Relaxed crystal structures

V2Mo2O11 (R-3m), relaxed in r2SCAN+rVV10:
{"group": "R-3m", "cell": {"a": 5.393, "c": 24.456}, "sites": [["V", "6c", 0, 0, 0.1304], ["Mo", "6c", 0, 0, 0.387], ["O", "6c", 0, 0, 0.317], ["O", "9d", 0.5, 0, 0.5], ["O", "18h", 0.1559, 0.8441, 0.0795]]}

Au2MoO4 (C222), relaxed in r2SCAN+rVV10:
{"group": "C222", "cell": {"a": 12.248, "b": 4.269, "c": 4.16}, "sites": [["Mo", "2a", 0, 0, 0], ["Au", "4k", 0.25, 0.25, 0.255], ["O", "8l", 0.0846, 0.2396, 0.2454]]}

Hg2MoO4 (C2/c), relaxed in r2SCAN+rVV10:
{"group": "C2/c", "cell": {"a": 8.694, "b": 11.555, "c": 4.885, "beta": 114.49}, "sites": [["Hg", "8f", 0.3597, 0.1076, 1.0177], ["Mo", "4e", 0, 0.1016, 0.25], ["O", "8f", 0.1345, 1.049, 0.6444], ["O", "8f", 0.1433, 0.195, 0.1984]]}

Hg2MoO4 (P2/c), relaxed in r2SCAN+rVV10:
{"group": "P2/c", "cell": {"a": 8.907, "b": 5.756, "c": 5.06, "beta": 119.32}, "sites": [["Hg", "4g", 0.3455, 0.2635, 0.0319], ["Mo", "2e", 0, 0.195, 0.25], ["O", "4g", 0.1299, 0.0973, 0.6639], ["O", "4g", 0.1596, 0.3788, 0.2648]]}

Hg3MoO4 (P2/c), relaxed in r2SCAN+rVV10:
{"group": "P2/c", "cell": {"a": 9.63, "b": 5.731, "c": 5.11, "beta": 101.81}, "sites": [["Hg", "4g", 0.2848, 0.2537, 0.8503], ["Hg", "2f", 0.5, 0.3147, 0.25], ["Mo", "2e", 0, 0.1972, 0.25], ["O", "4g", 0.1106, 0.0924, 0.5847], ["O", "4g", 0.1288, 0.383, 0.1741]]}

Hg3MoO4 (P2/c), relaxed in r2SCAN+rVV10:
{"group": "P2/c", "cell": {"a": 7.829, "b": 4.072, "c": 10.725, "beta": 112.33}, "sites": [["Hg", "4g", 0.2759, -0.0741, 0.1245], ["Hg", "2d", 0.5, 0, 0], ["Mo", "2e", 0, 0.4522, 0.25], ["O", "4g", -0.0068, 0.2109, 0.1116], ["O", "4g", 0.2074, 0.6863, 0.2961]]}

Hg3MoO4 (C2/c), relaxed in r2SCAN+rVV10:
{"group": "C2/c", "cell": {"a": 10.08, "b": 12.131, "c": 4.903, "beta": 100.13}, "sites": [["Hg", "8f", 0.2861, 0.0996, 0.8662], ["Hg", "4e", 0, 0.6071, 0.25], ["Mo", "4e", 0, 0.0968, 0.25], ["O", "8f", 0.1058, 0.0477, 0.5862], ["O", "8f", 0.118, 0.1853, 0.1458]]}

Hg4MoO5 (P2/c), relaxed in r2SCAN+rVV10:
{"group": "P2/c", "cell": {"a": 12.182, "b": 5.707, "c": 5.132, "beta": 86.24}, "sites": [["Hg", "4g", 0.2225, 0.225, 0.7114], ["Hg", "4g", 0.3896, 0.2919, -0.0236], ["Mo", "2e", 0, 0.2004, 0.25], ["O", "4g", 0.0845, 0.0938, 0.5321], ["O", "4g", 0.1013, 0.3847, 0.1152], ["O", "2f", 0.5, 0.3753, 0.25]]}

Hg8Mo3O13 (P2/c), relaxed in r2SCAN+rVV10:
{"group": "P2/c", "cell": {"a": 28.814, "b": 5.742, "c": 5.084, "beta": 106.04}, "sites": [["Hg", "4g", 0.0968, 0.2634, 0.8859], ["Hg", "4g", 0.1837, 0.2649, 0.1864], ["Hg", "4g", 0.3784, 0.2248, 0.4704], ["Hg", "4g", 0.4515, 0.2926, 0.8806], ["Mo", "2e", 0, 0.1945, 0.25], ["Mo", "4g", 0.2806, 0.1976, 0.8165], ["O", "4g", 0.0363, 0.0976, 0.6088], ["O", "4g", 0.0448, 0.3787, 0.1989], ["O", "4g", 0.2452, 0.1018, 0.4576], ["O", "4g", 0.2353, 0.3752, 0.8756], ["O", "4g", 0.3187, 0.0895, 0.1709], ["O", "4g", 0.3245, 0.3872, 0.7735], ["O", "2f", 0.5, 0.3742, 0.25]]}

Hg8Mo3O13 (P-1), relaxed in r2SCAN+rVV10:
{"group": "P-1", "cell": {"a": 28.938, "b": 7.136, "c": 4.915, "alpha": 104.35, "beta": 102.51, "gamma": 55.72}, "sites": [["Hg", "2i", 0.0703, 0.2233, 0.9237], ["Hg", "2i", 0.1279, 0.7985, 0.3406], ["Hg", "2i", 0.1482, 0.2281, 0.2825], ["Hg", "2i", 0.2053, 0.8031, 0.7024], ["Hg", "2i", 0.3473, 0.2507, 0.5421], ["Hg", "2i", 0.4053, 0.7958, 0.9554], ["Hg", "2i", 0.4229, 0.2231, 0.9409], ["Hg", "2i", 0.4813, 0.7843, 0.3483], ["Mo", "2i", 0.9727, 0.2005, 0.2884], ["Mo", "2i", 0.2497, 0.226, 0.913], ["Mo", "2i", 0.3021, 0.8256, 0.3374], ["O", "2i", 0.0239, 0.1007, 0.612], ["O", "2i", 0.0503, 0.9063, 0.0749], ["O", "2i", 0.9874, 0.3886, 0.2176], ["O", "2i", 0.0923, 0.6174, 0.575], ["O", "2i", 0.2262, 0.1201, 0.5482], ["O", "2i", 0.2523, 0.9233, 0.0118], ["O", "2i", 0.1848, 0.4059, 0.0512], ["O", "2i", 0.2872, 0.6375, 0.4073], ["O", "2i", 0.3011, 0.1234, 0.2325], ["O", "2i", 0.3263, 0.9308, 0.7014], ["O", "2i", 0.2637, 0.4157, 0.8418], ["O", "2i", 0.3682, 0.6418, 0.2147], ["O", "2i", 0.4836, 0.1263, 0.2772]]}
